Relaxed surfaces of Ti3SiC2 (P63/mmc)

Miller indices refer to the conventional cell with roughly a = 3.1 Å, c = 17.6 Å. A slab's termination, or an adsorbate's site, needn't be the most stable one. Unless it was free, the lattice is the bulk crystal's, which may come from another functional.

A (0001) slab (8 C, 4 Si and 12 Ti atoms), relaxed in RPBE with the first 12 atoms held:
24
Lattice="3.092 0 0 0 5.3556 0 0 0 30.4803" pbc="T T F"
Ti 1.546 0.892 6.144
Ti 0 3.57 6.144
C 0 1.785 7.173
C 1.546 4.463 7.173
Ti 0 0 8.52
Ti 1.546 2.678 8.52
C 1.546 0.893 9.791
C 0 3.57 9.791
Ti 0 1.785 10.902
Ti 1.546 4.463 10.902
Si 0 0 12.961
Si 1.546 2.678 12.961
Ti 0 1.781 15.016
Ti 1.546 4.46 15.011
C 1.546 0.887 16.13
C 0 3.569 16.127
Ti 1.546 2.687 17.42
Ti 0 5.34 17.409
C 0 1.801 18.677
C 1.546 4.445 18.756
Ti 1.546 0.906 19.743
Ti 0 3.547 19.901
Si 0 0.58 21.915
Si 1.546 2.475 21.997

A (0001) slab with H added as an adsorbate (16 C, 1 H, 8 Si and 24 Ti atoms), relaxed in RPBE with the first 24 atoms held:
49
Lattice="3.092 5.3556 0 -3.092 5.3556 0 0 0 30.4803" pbc="T T F"
Si -1.546 7.841 5.978
Si 1.546 7.841 5.978
Si 0 0.59 6.055
Si 0 5.946 6.055
Ti 0 3.55 8.078
Ti 0 8.906 8.078
Ti -1.546 6.263 8.228
Ti 1.546 6.263 8.228
C -1.546 4.449 9.219
C 1.546 4.449 9.219
C 0 1.803 9.297
C 0 7.159 9.297
Ti 0 0 10.56
Ti -1.546 2.678 10.56
Ti 1.546 2.678 10.56
Ti 0 5.356 10.56
C 0 3.57 11.85
C -1.546 6.248 11.85
C 1.546 6.248 11.85
C 0 8.926 11.85
Ti 0 1.785 12.961
Ti -1.546 4.463 12.961
Ti 1.546 4.463 12.961
Ti 0 7.141 12.961
Si -0.001 0.002 15.022
Si -1.546 2.681 15.022
Si 1.546 2.681 15.023
Si 0.001 5.357 15.022
Ti -0.002 1.787 17.098
Ti -1.546 4.466 17.098
Ti 1.546 4.467 17.098
Ti 0.002 7.143 17.098
C 0 3.573 18.203
C -1.546 6.25 18.202
C 1.546 6.251 18.211
C 0 8.929 18.203
Ti -1.546 2.69 19.484
Ti 1.546 2.68 19.475
Ti -3.083 5.353 19.484
Ti -0.009 5.353 19.484
C -0.004 1.785 20.81
C -1.546 4.466 20.835
C 1.546 4.471 20.811
C 0.004 7.14 20.81
Ti 1.546 6.251 21.845
Ti 0.023 3.559 21.86
Ti -1.546 6.277 21.86
Ti -0.023 8.915 21.86
H 1.546 2.68 22.894

A (0001) slab with H added as an adsorbate (16 C, 1 H, 8 Si and 24 Ti atoms), relaxed in RPBE with the first 24 atoms held:
49
Lattice="3.092 5.3556 0 -3.092 5.3556 0 0 0 30.4803" pbc="T T F"
Si -1.546 7.841 5.978
Si 1.546 7.841 5.978
Si 0 0.59 6.055
Si 0 5.946 6.055
Ti 0 3.55 8.078
Ti 0 8.906 8.078
Ti -1.546 6.263 8.228
Ti 1.546 6.263 8.228
C -1.546 4.449 9.219
C 1.546 4.449 9.219
C 0 1.803 9.297
C 0 7.159 9.297
Ti 0 0 10.56
Ti -1.546 2.678 10.56
Ti 1.546 2.678 10.56
Ti 0 5.356 10.56
C 0 3.57 11.85
C -1.546 6.248 11.85
C 1.546 6.248 11.85
C 0 8.926 11.85
Ti 0 1.785 12.961
Ti -1.546 4.463 12.961
Ti 1.546 4.463 12.961
Ti 0 7.141 12.961
Si 0.001 0.002 15.021
Si -1.546 2.684 15.021
Si 1.546 2.683 15.019
Si -0.001 5.357 15.021
Ti 0.003 1.793 17.093
Ti -1.546 4.468 17.09
Ti 1.546 4.465 17.093
Ti -0.003 7.148 17.093
C 0.004 3.573 18.204
C -1.546 6.258 18.203
C 1.546 6.254 18.189
C -0.004 8.929 18.204
Ti -0.002 0.007 19.468
Ti -1.546 2.681 19.468
Ti 1.546 2.683 19.493
Ti 0.002 5.362 19.468
C -1.546 4.469 20.688
C 0.005 1.794 20.854
C 1.546 4.462 20.855
C -0.005 7.149 20.854
Ti -0.071 3.616 21.856
Ti -1.546 6.172 21.856
Ti 1.546 6.253 21.851
Ti 0.071 8.972 21.856
H -1.546 4.468 23.066

A (0001) slab with H added as an adsorbate (16 C, 1 H, 8 Si and 24 Ti atoms), relaxed in RPBE with the first 24 atoms held:
49
Lattice="3.092 5.3556 0 -3.092 5.3556 0 0 0 30.4803" pbc="T T F"
Ti 0 3.57 6.144
Ti -1.546 6.248 6.144
Ti 1.546 6.248 6.144
Ti 0 8.926 6.144
C 0 1.785 7.173
C -1.546 4.463 7.173
C 1.546 4.463 7.173
C 0 7.141 7.173
Ti 0 0 8.52
Ti -1.546 2.678 8.52
Ti 1.546 2.678 8.52
Ti 0 5.355 8.52
C 0 3.57 9.791
C -1.546 6.248 9.791
C 1.546 6.248 9.791
C 0 8.926 9.791
Ti 0 1.785 10.902
Ti -1.546 4.463 10.902
Ti 1.546 4.463 10.902
Ti 0 7.141 10.902
Si 0 0 12.961
Si -1.546 2.678 12.961
Si 1.546 2.678 12.961
Si 0 5.356 12.961
Ti -0.003 1.789 15.018
Ti -1.548 4.466 15.019
Ti 1.542 4.466 15.019
Ti -0.003 7.143 15.026
C -0.003 3.575 16.133
C -1.55 6.25 16.135
C 1.544 6.25 16.135
C -0.003 8.929 16.132
Ti -0.004 0.006 17.409
Ti -1.542 2.687 17.424
Ti 1.534 2.687 17.424
Ti -0.004 5.347 17.428
C -0.004 1.801 18.71
C -1.537 4.461 18.738
C 1.529 4.461 18.738
C -0.004 7.146 18.698
Ti -1.561 6.252 19.792
Ti 1.553 6.253 19.792
Ti -0.004 8.934 19.786
Ti -0.004 3.539 19.929
Si -0.002 5.668 21.865
Si -1.231 7.906 21.893
Si 1.224 7.909 21.893
Si -0.006 1.03 22.265
H -0.004 5.225 23.295
